Relaxed structures from a DFT study of these cases:
- a Se vacancy with added H near the interface of amorphous HfO2 on monolayer WSe2
- a Se vacancy near the interface of amorphous HfO2 on monolayer WSe2

They can include metastable forms and reference structures, such as a clean host or a free molecule. Learned potentials proposed many of the starting structures, and made any amorphous part.

A periodic cell (H9Hf50O104Se32W16, net moment 1 μB), relaxed in r2SCAN+rVV10:
211
Lattice="13.1978 0 0 0 11.4296 0 0 0 20.1295" pbc="T T T"
Se 6.983 3.515 1.542
Se 10.328 3.498 1.548
Se 8.656 6.386 1.504
Se 10.338 9.257 1.54
Se 2.03 0.651 1.628
Se 5.331 0.679 1.624
Se 8.652 0.655 1.569
Se 11.958 0.662 1.595
Se 0.396 3.508 1.583
Se 3.658 3.492 1.611
Se 2.031 6.387 1.599
Se 5.293 6.397 1.577
Se 11.97 6.369 1.562
Se 0.403 9.241 1.586
Se 3.667 9.279 1.631
Se 7.009 9.269 1.591
W 8.659 2.575 3.207
W 0.381 5.417 3.249
W 3.662 5.416 3.247
W 6.999 5.441 3.183
W 10.302 5.419 3.193
W 5.338 8.322 3.249
W 8.693 8.285 3.161
W 11.949 8.276 3.233
W 10.296 11.142 3.247
W 2.019 2.555 3.283
W 5.344 2.603 3.255
W 11.942 2.566 3.255
W 2.031 8.289 3.27
W 0.387 11.13 3.286
W 3.683 11.157 3.306
W 7.008 11.157 3.273
Se 5.345 6.377 4.844
Se 8.647 6.391 4.834
Se 5.371 0.719 4.946
Se 8.668 0.695 4.914
Se 11.927 0.667 4.934
Se 0.367 3.531 4.935
Se 3.669 3.524 4.925
Se 10.281 3.542 4.888
Se 7.037 3.559 4.86
Se 2.013 6.373 4.912
Se 11.919 6.37 4.901
Se 0.372 9.217 4.939
Se 3.684 9.229 4.943
Se 10.285 9.224 4.895
Se 2.023 0.659 4.97
Se 6.939 9.278 5.006
H 5.919 9.859 6.113
H 5.806 6.675 7.054
H 2.804 5.69 7.209
O 5.452 3.442 7.265
H 8.489 7.04 7.316
H 0.371 0.368 7.539
O 3.532 6.094 7.701
O 0.133 10.869 7.708
O 0.947 2.095 7.767
O 10.985 2.506 7.825
O 6.129 6.319 7.896
O 8.398 7.73 7.989
Hf 5.964 1.73 8.093
O 2.828 9.391 8.185
O 4.024 0.971 8.272
O 7.971 1.359 8.453
O 13.106 5.053 8.487
O 1.047 7.681 8.546
Hf 12.694 3.177 8.623
Hf 4.997 4.712 8.729
O 11.941 8.651 8.91
O 6.03 11.146 8.944
O 10.684 6.401 9.029
Hf 2.398 1.899 9.082
O 3.171 3.805 9.137
Hf 2.995 7.53 9.121
Hf 0.656 9.663 9.112
Hf 10.013 8.268 9.306
O 5.011 8.531 9.338
Hf 4.075 10.488 9.28
Hf 9.929 2.022 9.354
Hf 6.836 7.482 9.482
O 8.775 3.749 9.602
Hf 12.74 6.703 9.561
O 5.81 2.904 9.706
O 9.873 11.213 9.715
O 8.11 9.199 9.85
O 2.097 11.405 9.794
Hf 7.811 11.229 9.881
O 0.843 2.927 10.236
O 6.495 5.476 10.185
O 4.08 6.048 10.219
O 11.753 1.341 10.279
O 11.305 3.649 10.327
Hf 9.924 5.189 10.597
O 1.638 6.25 10.606
O 2.259 9.046 10.618
O 8.791 7.031 10.72
O 13.057 10.583 10.929
Hf 7.302 3.33 11.021
Hf 2.361 4.37 11.002
O 8.381 1.453 11.09
O 3.178 2.112 11.118
O 13.122 8.032 11.195
O 10.49 8.979 11.216
Hf 11.163 11.107 11.348
O 11.573 6.075 11.398
O 4.276 10.77 11.351
O 6.388 7.843 11.581
O 7.06 10.499 11.686
Hf 12.637 2.652 11.813
Hf 1.703 11.007 11.831
Hf 5.229 6.067 11.899
O 8.856 4.346 12.118
Hf 1.72 7.748 12.134
Hf 8.444 8.745 12.069
O 6.284 1.909 12.292
Hf 4.382 1.292 12.426
O 0.876 4.242 12.386
O 3.756 4.683 12.393
O 6.332 4.443 12.522
O 3.818 7.808 12.453
Hf 5.27 9.37 12.599
O 11.256 1.24 12.746
O 0.759 1.25 12.66
Hf 11.695 7.66 12.66
O 9.367 10.667 12.875
Hf 7.634 0.523 13.123
O 1.362 9.506 13.165
O 11.781 3.714 13.347
O 2.947 0.169 13.363
O 9.735 8.049 13.503
O 0.439 7.099 13.606
O 5.599 11.298 13.618
O 7.14 8.936 13.705
O 11.903 9.532 13.671
O 8.553 2.252 13.794
Hf 7.846 4.227 13.934
O 3.688 2.479 13.992
Hf 0.035 5.053 14.138
O 7.976 6.229 14.096
O 5.222 6.308 14.066
O 11.44 6.199 14.157
Hf 10.529 2.404 14.254
Hf 4.271 4.361 14.437
Hf 1.871 1.536 14.47
O 2.667 5.598 14.602
O 4.787 9.002 14.625
O 0.688 3.134 14.843
Hf 10.222 10.04 14.785
O 6.234 3.882 15.078
O 9.604 4.262 15.14
Hf 6.631 7.536 15.088
Hf 0.331 9.408 15.062
O 7.702 11.345 15.108
Hf 9.748 6.497 15.159
O 10.216 0.658 15.301
Hf 3.487 7.292 15.269
O 1.213 11.245 15.448
Hf 5.624 10.734 15.556
O 2.05 8.598 15.787
O 10.156 8.354 15.939
O 11.923 10.314 16.033
O 11.504 2.601 16.103
O 13.149 5.194 16.162
O 7.944 6.843 16.443
O 5.187 7.106 16.415
O 2.286 2.084 16.484
O 4.219 3.987 16.537
O 6.065 1.139 16.631
O 6.673 9.345 16.59
O 12.882 8.021 16.834
O 4.007 11.072 16.806
Hf 8.306 0.78 16.931
O 8.128 2.863 16.868
Hf 0.241 3.224 16.905
Hf 11.398 0.583 17.142
Hf 6.195 3.398 17.074
O 10.204 5.841 17.096
O 2.945 6.589 17.092
O 9.608 10.606 17.163
Hf 10.092 3.729 17.261
Hf 1.944 0.152 17.413
O 0.083 1.194 17.606
Hf 1.676 8.013 17.844
Hf 10.805 8.913 17.795
Hf 12.369 6.128 17.911
O 9.963 1.69 17.995
Hf 3.211 3.12 18.093
O 6.447 5.141 18.051
O 11.898 4.101 18.173
Hf 4.735 6.484 18.239
Hf 8.167 6.434 18.327
O 1.383 9.959 18.324
Hf 5.082 0.504 18.414
O 1.419 3.779 18.376
O 7.309 0.059 18.533
Hf 7.084 9.435 18.545
O 8.868 8.375 18.601
O 5.231 2.578 18.662
O 11.734 10.554 18.709
O 3.115 1.13 18.792
O 9.003 4.572 18.923
O 0.797 6.622 18.892
O 11.269 7.416 18.941
O 6.459 7.501 18.912
O 3.6 8.092 18.94
H 12.676 10.433 18.933
O 3.63 4.974 19.152
H 2.708 5.291 19.247
H 4.104 8.924 19.161
O 5.262 10.094 19.157
H 8.476 3.983 19.482

A periodic cell (H9Hf50O104Se32W16, net moment 1 μB), relaxed in r2SCAN+rVV10:
211
Lattice="13.1978 0 0 0 11.4296 0 0 0 20.1295" pbc="T T T"
Se 8.689 0.635 1.548
Se 5.369 0.681 1.508
Se 7.007 3.491 1.532
Se 10.361 3.49 1.537
Se 5.321 6.368 1.542
Se 8.679 6.39 1.51
Se 2.066 0.612 1.641
Se 11.995 0.648 1.571
Se 0.426 3.49 1.573
Se 3.69 3.462 1.602
Se 2.058 6.362 1.592
Se 11.994 6.35 1.563
Se 0.417 9.213 1.583
Se 10.352 9.232 1.553
Se 3.672 9.281 1.621
Se 7.04 9.259 1.553
W 5.373 2.512 3.239
W 11.973 2.545 3.243
W 8.695 2.556 3.186
W 0.41 5.395 3.245
W 3.706 5.397 3.228
W 7.025 5.431 3.165
W 10.323 5.405 3.191
W 5.36 8.293 3.193
W 8.696 8.283 3.199
W 11.969 8.252 3.237
W 10.35 11.125 3.229
W 6.985 11.179 3.22
W 2.046 2.537 3.269
W 2.045 8.263 3.261
W 0.385 11.095 3.28
W 3.815 11.18 3.275
Se 7.063 3.523 4.834
Se 5.38 6.378 4.823
Se 8.666 6.365 4.838
Se 2.079 0.622 4.931
Se 8.681 0.665 4.875
Se 11.954 0.657 4.935
Se 0.398 3.507 4.927
Se 3.706 3.496 4.897
Se 10.306 3.518 4.873
Se 2.053 6.348 4.897
Se 11.942 6.345 4.901
Se 0.401 9.19 4.935
Se 3.738 9.223 4.909
Se 7.027 9.232 4.858
Se 10.317 9.218 4.9
Se 5.464 0.706 5.015
H 2.966 5.795 6.968
H 5.875 6.634 7.039
H 3.524 0.779 7.085
O 5.458 3.467 7.251
H 8.48 7.072 7.287
H 0.343 0.362 7.51
O 3.525 6.05 7.718
O 0.13 10.865 7.71
O 0.915 2.087 7.791
O 10.955 2.519 7.834
O 6.141 6.304 7.914
O 3.899 0.947 7.973
Hf 6.066 1.744 7.977
O 8.384 7.741 7.981
O 2.837 9.357 8.155
O 7.989 1.336 8.403
O 13.08 5.052 8.52
O 1.013 7.677 8.53
Hf 12.655 3.18 8.625
Hf 5 4.692 8.732
O 11.92 8.672 8.907
O 10.659 6.42 9.022
O 5.901 11.309 9.029
Hf 2.32 1.911 9.137
Hf 2.948 7.488 9.081
Hf 0.643 9.662 9.109
O 3.199 3.747 9.192
Hf 9.993 8.292 9.287
Hf 4.056 10.379 9.342
Hf 9.921 2.02 9.373
O 5.015 8.537 9.365
Hf 6.85 7.462 9.485
O 8.756 3.745 9.598
Hf 12.701 6.716 9.558
O 5.829 2.862 9.652
O 9.847 11.229 9.744
O 8.075 9.224 9.831
O 2.127 11.38 9.752
Hf 7.771 11.246 9.89
O 0.844 2.934 10.241
O 6.472 5.451 10.198
O 4.049 6.042 10.21
O 11.762 1.347 10.264
O 11.284 3.648 10.338
Hf 9.899 5.193 10.587
O 1.615 6.273 10.592
O 2.284 9.038 10.578
O 8.756 7.041 10.691
O 13.082 10.607 10.915
Hf 7.265 3.337 11.014
Hf 2.339 4.43 10.993
O 8.35 1.462 11.061
O 3.161 1.957 11.115
O 13.112 8.05 11.183
O 10.471 8.986 11.204
Hf 11.175 11.107 11.345
O 11.548 6.09 11.385
O 4.228 10.716 11.403
O 6.378 7.832 11.588
O 7.039 10.505 11.689
Hf 12.629 2.659 11.824
Hf 1.737 11.05 11.827
Hf 5.207 6.065 11.903
O 8.828 4.361 12.104
Hf 1.711 7.787 12.13
Hf 8.435 8.75 12.07
O 6.278 1.909 12.301
O 0.865 4.259 12.375
O 3.736 4.669 12.38
Hf 4.389 1.265 12.47
O 6.304 4.439 12.53
O 3.802 7.797 12.466
Hf 5.265 9.348 12.632
O 0.764 1.264 12.658
O 11.251 1.25 12.728
Hf 11.685 7.667 12.659
O 9.354 10.668 12.874
Hf 7.631 0.519 13.141
O 1.359 9.536 13.138
O 2.942 0.163 13.408
O 11.783 3.719 13.35
O 9.726 8.031 13.481
O 0.441 7.119 13.598
O 5.599 11.287 13.639
O 7.142 8.928 13.711
O 11.891 9.54 13.659
O 8.554 2.251 13.775
Hf 7.835 4.223 13.932
O 3.681 2.481 13.99
Hf 0.045 5.067 14.147
O 7.966 6.221 14.102
O 5.211 6.303 14.063
O 11.446 6.204 14.152
Hf 10.526 2.413 14.256
Hf 4.269 4.357 14.443
Hf 1.864 1.538 14.49
O 2.652 5.586 14.595
O 4.785 8.991 14.641
O 0.684 3.141 14.841
Hf 10.206 10.049 14.796
O 6.23 3.87 15.076
O 9.597 4.256 15.128
Hf 6.633 7.531 15.107
Hf 0.322 9.411 15.058
O 7.709 11.347 15.115
Hf 9.746 6.487 15.157
O 10.239 0.661 15.278
Hf 3.478 7.279 15.271
O 1.197 11.245 15.455
Hf 5.618 10.728 15.589
O 2.042 8.592 15.769
O 10.152 8.347 15.925
O 11.92 10.306 16.029
O 11.499 2.608 16.101
O 13.148 5.198 16.163
O 7.95 6.83 16.448
O 5.182 7.086 16.414
O 2.282 2.084 16.484
O 4.216 3.985 16.53
O 6.675 9.337 16.598
O 6.066 1.125 16.651
O 12.874 8.022 16.83
O 3.999 11.07 16.819
O 8.126 2.859 16.863
Hf 0.237 3.225 16.909
Hf 8.3 0.775 16.95
Hf 11.401 0.582 17.133
Hf 6.195 3.402 17.08
O 10.215 5.829 17.081
O 2.937 6.584 17.087
O 9.611 10.601 17.121
Hf 10.088 3.725 17.266
Hf 1.948 0.149 17.422
O 0.08 1.197 17.603
Hf 1.671 8.013 17.84
Hf 10.809 8.905 17.784
Hf 12.368 6.12 17.92
O 9.961 1.678 17.988
O 6.446 5.141 18.049
Hf 3.21 3.125 18.099
O 11.896 4.094 18.174
Hf 4.731 6.484 18.248
Hf 8.167 6.435 18.341
O 1.379 9.956 18.317
O 1.415 3.788 18.369
O 7.318 0.052 18.548
Hf 5.084 0.51 18.451
O 8.871 8.375 18.582
Hf 7.083 9.43 18.571
O 5.226 2.591 18.656
O 11.713 10.555 18.701
O 3.112 1.137 18.793
O 9.004 4.571 18.922
O 0.796 6.626 18.89
O 11.261 7.408 18.931
O 6.461 7.495 18.907
O 3.595 8.094 18.919
H 12.644 10.443 18.966
O 3.626 4.973 19.147
O 5.253 10.08 19.138
H 4.095 8.925 19.156
H 2.708 5.292 19.266
H 8.5 3.993 19.513

A periodic cell (H9Hf50O104Se32W16, net moment 1 μB), relaxed in r2SCAN+rVV10:
211
Lattice="13.1978 0 0 0 11.4296 0 0 0 20.1295" pbc="T T T"
Se 10.307 3.435 1.546
Se 6.981 3.456 1.499
Se 5.276 6.323 1.546
Se 8.636 6.343 1.518
Se 2.012 0.576 1.633
Se 5.303 0.615 1.627
Se 8.635 0.582 1.567
Se 11.94 0.595 1.597
Se 0.373 3.438 1.581
Se 3.617 3.433 1.569
Se 2.002 6.324 1.585
Se 11.944 6.307 1.561
Se 0.373 9.177 1.588
Se 3.636 9.228 1.625
Se 6.992 9.215 1.574
Se 10.302 9.188 1.565
W 8.633 2.501 3.196
W 5.322 2.565 3.181
W 3.642 5.346 3.221
W 0.359 5.35 3.241
W 6.98 5.366 3.163
W 10.279 5.355 3.194
W 5.317 8.24 3.208
W 8.646 8.229 3.208
W 11.925 8.207 3.241
W 2.006 2.482 3.276
W 11.92 2.501 3.253
W 2.008 8.218 3.262
W 0.367 11.062 3.291
W 3.671 11.092 3.322
W 6.982 11.096 3.271
W 10.281 11.077 3.251
Se 6.997 3.472 4.831
Se 5.325 6.308 4.819
Se 8.618 6.302 4.841
Se 8.645 0.627 4.911
Se 11.909 0.606 4.938
Se 3.672 3.446 4.897
Se 0.353 3.465 4.927
Se 10.252 3.471 4.882
Se 2.001 6.296 4.898
Se 11.9 6.297 4.903
Se 0.358 9.146 4.942
Se 3.675 9.138 4.927
Se 6.993 9.148 4.881
Se 10.274 9.161 4.91
Se 2.001 0.596 4.973
Se 5.361 0.522 5.095
H 5.342 10.689 6.067
H 5.798 6.718 7.046
H 2.803 5.717 7.208
O 5.46 3.475 7.263
H 8.501 7.037 7.321
H 0.381 0.386 7.537
O 3.532 6.121 7.698
O 0.143 10.885 7.698
O 0.957 2.11 7.767
O 10.998 2.524 7.824
O 6.124 6.357 7.884
O 8.414 7.734 7.987
Hf 5.976 1.768 8.098
O 2.837 9.415 8.182
O 4.037 0.997 8.265
O 7.981 1.386 8.454
O 13.118 5.072 8.484
O 1.056 7.702 8.544
Hf 12.706 3.196 8.621
Hf 5.001 4.745 8.722
O 11.951 8.669 8.906
O 6.041 11.175 8.941
O 10.697 6.417 9.029
Hf 2.41 1.921 9.08
O 3.18 3.828 9.135
Hf 3.004 7.556 9.121
Hf 0.664 9.684 9.107
Hf 10.024 8.283 9.303
O 5.018 8.558 9.338
Hf 4.087 10.512 9.276
Hf 9.943 2.042 9.354
Hf 6.843 7.506 9.474
O 8.786 3.769 9.6
Hf 12.752 6.721 9.559
O 5.816 2.935 9.707
O 9.884 11.235 9.712
O 8.121 9.218 9.84
O 2.107 11.425 9.788
Hf 7.821 11.248 9.875
O 0.854 2.948 10.235
O 6.501 5.507 10.171
O 4.083 6.071 10.218
O 11.767 1.359 10.277
O 11.315 3.666 10.325
Hf 9.934 5.208 10.597
O 1.642 6.269 10.606
O 2.265 9.065 10.617
O 8.802 7.049 10.719
O 13.068 10.602 10.923
Hf 7.316 3.345 11.017
Hf 2.37 4.391 11
O 8.391 1.47 11.089
O 3.188 2.128 11.114
O 13.128 8.05 11.195
O 10.498 8.997 11.212
O 4.283 10.789 11.347
Hf 11.174 11.125 11.344
O 11.585 6.09 11.398
O 6.396 7.862 11.575
O 7.069 10.516 11.679
Hf 12.648 2.67 11.812
Hf 1.714 11.025 11.826
Hf 5.239 6.084 11.894
O 8.871 4.358 12.117
Hf 1.725 7.767 12.133
Hf 8.453 8.762 12.064
O 6.293 1.928 12.29
Hf 4.39 1.311 12.425
O 0.886 4.261 12.386
O 3.77 4.696 12.388
O 3.825 7.825 12.449
O 6.35 4.464 12.509
Hf 5.277 9.387 12.592
O 0.769 1.267 12.657
O 11.265 1.258 12.742
Hf 11.701 7.677 12.659
O 9.374 10.683 12.872
Hf 7.643 0.538 13.12
O 1.369 9.525 13.161
O 11.794 3.728 13.349
O 2.956 0.184 13.36
O 9.741 8.062 13.499
O 0.445 7.124 13.611
O 5.608 11.313 13.613
O 7.146 8.951 13.7
O 11.908 9.55 13.666
O 8.56 2.265 13.794
Hf 7.852 4.239 13.93
O 3.693 2.494 13.99
Hf 0.047 5.07 14.139
O 7.984 6.241 14.09
O 5.228 6.321 14.059
O 11.449 6.214 14.155
Hf 10.537 2.418 14.251
Hf 4.272 4.377 14.436
Hf 1.878 1.547 14.469
O 2.668 5.616 14.592
O 4.793 9.015 14.618
O 0.7 3.149 14.843
Hf 10.225 10.053 14.783
O 6.236 3.892 15.069
O 9.611 4.275 15.138
Hf 6.639 7.548 15.081
Hf 0.336 9.418 15.056
O 7.712 11.355 15.104
Hf 9.755 6.507 15.155
O 10.227 0.67 15.296
Hf 3.493 7.308 15.261
O 1.217 11.256 15.444
Hf 5.633 10.744 15.55
O 2.056 8.613 15.784
O 10.161 8.364 15.935
O 11.929 10.321 16.032
O 11.511 2.611 16.101
O 13.155 5.204 16.163
O 7.949 6.849 16.436
O 5.192 7.117 16.406
O 2.292 2.09 16.483
O 4.221 3.996 16.534
O 6.071 1.145 16.626
O 6.682 9.352 16.581
O 12.885 8.028 16.833
O 4.014 11.079 16.801
Hf 8.311 0.788 16.928
O 8.132 2.872 16.862
Hf 0.246 3.234 16.903
Hf 11.404 0.592 17.138
Hf 6.197 3.401 17.066
O 10.208 5.853 17.096
O 2.949 6.598 17.081
O 9.614 10.614 17.156
Hf 10.098 3.738 17.258
Hf 1.948 0.157 17.41
O 0.089 1.201 17.604
Hf 1.682 8.021 17.839
Hf 10.815 8.919 17.79
Hf 12.374 6.136 17.912
O 9.968 1.698 17.991
O 6.452 5.143 18.042
Hf 3.216 3.123 18.094
O 11.903 4.11 18.171
Hf 4.741 6.487 18.229
Hf 8.172 6.438 18.318
O 1.389 9.965 18.323
Hf 5.086 0.504 18.41
O 1.423 3.782 18.378
O 7.313 0.062 18.527
Hf 7.092 9.437 18.536
O 8.876 8.376 18.594
O 5.236 2.58 18.656
O 11.734 10.563 18.708
O 3.12 1.131 18.791
O 9.009 4.577 18.921
O 0.806 6.628 18.887
O 11.282 7.429 18.943
O 6.465 7.504 18.902
O 3.607 8.094 18.931
H 12.675 10.442 18.937
O 3.632 4.981 19.141
O 5.269 10.092 19.148
H 2.71 5.297 19.235
H 4.113 8.926 19.152
H 8.48 3.988 19.477

A periodic cell (H9Hf50O104Se32W16, charge +1), relaxed in r2SCAN+rVV10:
211
Lattice="13.1978 0 0 0 11.4296 0 0 0 20.1295" pbc="T T T"
Se 8.686 0.659 1.55
Se 10.349 3.499 1.55
Se 8.676 6.379 1.531
Se 2.046 0.633 1.633
Se 11.979 0.649 1.597
Se 5.334 0.681 1.613
Se 0.412 3.498 1.581
Se 3.674 3.477 1.611
Se 6.998 3.502 1.555
Se 2.043 6.377 1.604
Se 5.305 6.36 1.564
Se 11.984 6.363 1.574
Se 0.415 9.224 1.596
Se 10.349 9.237 1.564
Se 3.665 9.264 1.619
Se 7.024 9.254 1.634
W 8.689 2.565 3.21
W 3.678 5.394 3.249
W 7.014 5.428 3.194
W 10.319 5.407 3.21
W 5.292 8.259 3.231
W 8.739 8.251 3.224
W 2.035 2.543 3.283
W 5.351 2.582 3.267
W 11.961 2.557 3.256
W 0.397 5.403 3.254
W 2.049 8.28 3.282
W 11.968 8.266 3.252
W 0.404 11.113 3.292
W 3.709 11.136 3.307
W 10.315 11.134 3.251
W 7.035 11.225 3.252
Se 7.03 9.227 4.751
Se 8.696 0.699 4.922
Se 11.95 0.66 4.938
Se 0.386 3.516 4.938
Se 3.677 3.508 4.931
Se 7.053 3.539 4.865
Se 10.307 3.525 4.898
Se 5.348 6.342 4.855
Se 8.669 6.341 4.87
Se 2.029 6.356 4.916
Se 11.944 6.354 4.917
Se 10.335 9.228 4.927
Se 2.043 0.646 4.969
Se 5.381 0.703 4.959
Se 0.396 9.208 4.955
Se 3.699 9.216 4.96
H 7.125 9.169 6.238
H 5.728 6.708 7.087
O 5.449 3.458 7.261
H 2.763 5.654 7.282
H 8.48 7.034 7.336
H 0.361 0.376 7.546
O 3.518 6.099 7.692
O 0.125 10.872 7.689
O 0.93 2.106 7.763
O 10.971 2.512 7.82
O 6.108 6.336 7.895
O 8.368 7.774 7.952
Hf 5.948 1.75 8.107
O 2.824 9.4 8.171
O 4.01 0.985 8.268
O 7.954 1.37 8.445
O 13.085 5.066 8.472
O 1.032 7.694 8.54
Hf 12.677 3.19 8.624
Hf 4.983 4.724 8.737
O 11.924 8.665 8.902
O 6.021 11.143 8.91
O 10.658 6.419 9.014
Hf 2.381 1.911 9.082
O 3.155 3.82 9.134
Hf 2.981 7.544 9.121
Hf 0.638 9.674 9.111
Hf 9.995 8.288 9.305
O 5.003 8.543 9.325
Hf 4.061 10.5 9.276
Hf 9.913 2.032 9.354
Hf 6.817 7.492 9.493
O 8.758 3.76 9.595
Hf 12.72 6.715 9.552
O 5.787 2.915 9.713
O 9.854 11.217 9.71
O 8.089 9.211 9.839
O 2.079 11.414 9.785
Hf 7.794 11.24 9.877
O 0.825 2.938 10.235
O 6.484 5.481 10.183
O 4.074 6.068 10.213
O 11.73 1.352 10.283
O 11.289 3.662 10.321
Hf 9.906 5.202 10.588
O 1.627 6.26 10.599
O 2.251 9.054 10.606
O 8.769 7.044 10.703
O 13.042 10.597 10.924
Hf 7.291 3.344 11.022
Hf 2.34 4.379 11.006
O 8.37 1.465 11.082
O 3.158 2.119 11.114
O 13.109 8.043 11.186
O 10.473 8.988 11.211
O 4.265 10.783 11.342
Hf 11.146 11.117 11.35
O 11.555 6.091 11.384
O 6.37 7.853 11.578
O 7.046 10.511 11.68
Hf 12.619 2.663 11.816
Hf 1.687 11.027 11.826
Hf 5.212 6.074 11.902
O 8.842 4.36 12.112
Hf 1.705 7.76 12.127
Hf 8.43 8.757 12.069
O 6.273 1.92 12.287
Hf 4.369 1.306 12.422
O 0.859 4.253 12.387
O 3.74 4.694 12.39
O 3.802 7.819 12.45
O 6.319 4.453 12.524
Hf 5.251 9.382 12.595
O 0.745 1.264 12.66
Hf 11.682 7.67 12.656
O 11.244 1.248 12.752
O 9.353 10.676 12.872
Hf 7.623 0.534 13.119
O 1.348 9.521 13.157
O 2.934 0.181 13.357
O 11.771 3.722 13.353
O 9.721 8.056 13.498
O 0.428 7.112 13.602
O 5.585 11.31 13.611
O 7.123 8.947 13.699
O 11.887 9.544 13.662
O 8.543 2.262 13.791
Hf 7.835 4.236 13.932
O 3.676 2.49 13.99
Hf 0.026 5.064 14.144
O 7.965 6.237 14.091
O 5.205 6.317 14.062
O 11.43 6.209 14.153
Hf 10.518 2.412 14.259
Hf 4.258 4.371 14.439
Hf 1.861 1.547 14.469
O 2.652 5.605 14.605
O 4.769 9.012 14.62
Hf 10.21 10.05 14.785
O 0.681 3.146 14.851
Hf 0.322 9.425 15.048
O 6.223 3.891 15.078
O 9.593 4.271 15.144
Hf 6.616 7.542 15.077
O 7.691 11.348 15.103
Hf 9.738 6.504 15.155
O 10.195 0.668 15.312
Hf 3.469 7.301 15.268
O 1.208 11.253 15.447
Hf 5.614 10.742 15.546
O 2.024 8.6 15.791
O 10.148 8.361 15.935
O 11.916 10.325 16.026
O 11.495 2.607 16.109
O 13.132 5.204 16.171
O 7.931 6.856 16.433
O 5.173 7.115 16.409
O 2.281 2.087 16.486
O 4.211 3.997 16.54
O 6.058 1.144 16.626
O 6.66 9.349 16.579
O 4.003 11.069 16.811
Hf 8.303 0.784 16.922
O 8.121 2.868 16.873
Hf 0.23 3.233 16.91
O 12.853 8.03 16.861
Hf 11.39 0.587 17.147
Hf 6.186 3.398 17.07
O 10.183 5.851 17.105
O 2.932 6.599 17.095
O 9.602 10.604 17.169
Hf 10.083 3.733 17.265
Hf 1.935 0.156 17.414
O 0.076 1.198 17.609
Hf 1.662 8.02 17.849
Hf 10.812 8.91 17.789
Hf 12.357 6.133 17.926
O 9.956 1.694 18.002
O 6.441 5.143 18.048
Hf 3.204 3.121 18.091
O 11.886 4.108 18.184
Hf 4.729 6.486 18.229
Hf 8.164 6.436 18.309
O 1.377 9.965 18.337
Hf 5.078 0.502 18.405
O 1.412 3.78 18.383
O 7.305 0.06 18.525
Hf 7.086 9.434 18.52
O 8.862 8.373 18.606
O 5.225 2.576 18.663
O 11.735 10.551 18.712
O 3.11 1.13 18.796
O 8.991 4.576 18.938
O 0.789 6.628 18.907
O 6.452 7.505 18.912
O 3.597 8.094 18.947
H 12.683 10.428 18.912
O 11.257 7.419 18.961
O 3.621 4.979 19.157
H 2.696 5.294 19.229
H 4.108 8.925 19.156
O 5.274 10.101 19.183
H 8.433 3.979 19.454
